Relaxed surfaces of BaBe8P4As2 (Immm)

Miller indices refer to the conventional cell with roughly a = 3.7 Å, b = 3.7 Å, c = 33.5 Å. A slab's termination, or an adsorbate's site, needn't be the most stable one. Unless it was free, the lattice is the bulk crystal's, which may come from another functional.

A (001) slab (4 As, 2 Ba, 16 Be and 8 P atoms), relaxed in r2SCAN+rVV10:
30
Lattice="5.1903 0 0 0.0221 5.1903 0 0 0 32.7122" pbc="T T F"
Ba 0 0 8.273
P 2.595 0 9.883
P 0.011 2.595 9.883
Be 3.843 1.352 11.059
Be 1.369 3.838 11.059
Be 1.324 1.318 11.174
Be 3.888 3.872 11.174
P 0 0 12.379
P 2.606 2.595 12.44
Be 3.92 1.279 13.638
Be 1.292 3.911 13.638
As 2.595 0 14.99
As 0.011 2.595 14.998
Be 1.309 1.299 16.297
Be 3.903 3.892 16.297
Be 3.892 1.296 16.415
Be 1.32 3.894 16.415
As 0 0 17.715
As 2.606 2.595 17.722
Be 1.281 1.316 19.074
Be 3.931 3.874 19.074
P 2.595 0 20.272
P 0.011 2.595 20.333
Be 3.877 1.277 21.538
Be 1.335 3.913 21.538
Be 1.358 1.243 21.653
Be 3.854 3.947 21.653
P 0 0 22.829
P 2.606 2.595 22.83
Ba 0.011 2.595 24.439

A (001) slab (2 As, 1 Ba, 8 Be and 4 P atoms), relaxed in r2SCAN+rVV10 with the first 6 atoms held:
15
Lattice="3.6623 0 0 0 3.6779 0 0 0 30.7229" pbc="T T F"
P 0 0 12.409
Be 1.831 0 13.661
As 1.831 1.839 14.996
Be 0 1.839 16.275
Be 1.831 0 16.437
As 0 0 17.716
Ba 0 0 8.119
P 1.831 1.839 9.895
Be 1.831 0 11.099
Be 0 1.839 11.19
Be 0 1.839 19.099
P 1.831 1.839 20.252
Be 1.831 0 21.582
Be 0 1.839 21.667
P 0 0 22.755
